Relaxed surfaces of Te9Sr8K2 (R-3m)

Miller indices refer to the conventional cell with roughly a = 4.8 Å, c = 106.0 Å. A slab's termination, or an adsorbate's site, needn't be the most stable one. Unless it was free, the lattice is the bulk crystal's, which may come from another functional.

A (0001) slab (2 K, 8 Sr and 9 Te atoms), relaxed in r2SCAN+rVV10 with the first 13 atoms held:
19
Lattice="4.772 0 0 -2.386 4.1327 0 0 0 49.0019" pbc="T T F"
Te 0 0 13.218
Sr 0 2.755 15.099
Te 2.386 1.378 16.979
Sr 0 0 18.859
Te 0 2.755 20.74
Sr 2.386 1.378 22.62
Te 0 0 24.501
Sr 0 2.755 26.382
Te 2.386 1.378 28.262
Sr 0 0 30.143
Te 0 2.755 32.023
Sr 2.386 1.378 33.903
Te 0 0 35.784
K 0 0 7.725
Te 0 2.755 9.414
Sr 2.386 1.378 11.307
Sr 0 2.755 37.695
Te 2.386 1.378 39.587
K 0 0 41.277

A (0001) slab (4 K, 16 Sr and 18 Te atoms), relaxed in r2SCAN+rVV10 with the first 20 atoms held:
38
Lattice="4.772 0 0 -2.386 4.1327 0 0 0 84.2577" pbc="T T F"
Te 0 0 24.501
Sr 0 2.755 26.382
Te 2.386 1.378 28.262
Sr 0 0 30.143
Te 0 2.755 32.023
Sr 2.386 1.378 33.903
Te 0 0 35.784
Sr 0 2.755 37.665
Te 2.386 1.378 39.546
K 0 0 41.222
K 0 2.755 43.036
Te 2.386 1.378 44.712
Sr 0 0 46.593
Te 0 2.755 48.473
Sr 2.386 1.378 50.354
Te 0 0 52.235
Sr 0 2.755 54.115
Te 2.386 1.378 55.996
Sr 0 0 57.876
Te 0 2.755 59.757
K 0 0 7.601
Te 0 2.755 9.288
Sr 2.386 1.378 11.181
Te 0 0 13.083
Sr 0 2.755 14.986
Te 2.386 1.378 16.891
Sr 0 0 18.794
Te 0 2.755 20.696
Sr 2.386 1.378 22.597
Sr 2.386 1.378 61.661
Te 0 0 63.562
Sr 0 2.755 65.463
Te 2.386 1.378 67.366
Sr 0 0 69.272
Te 0 2.755 71.175
Sr 2.386 1.378 73.076
Te 0 0 74.969
K 0 2.755 76.656
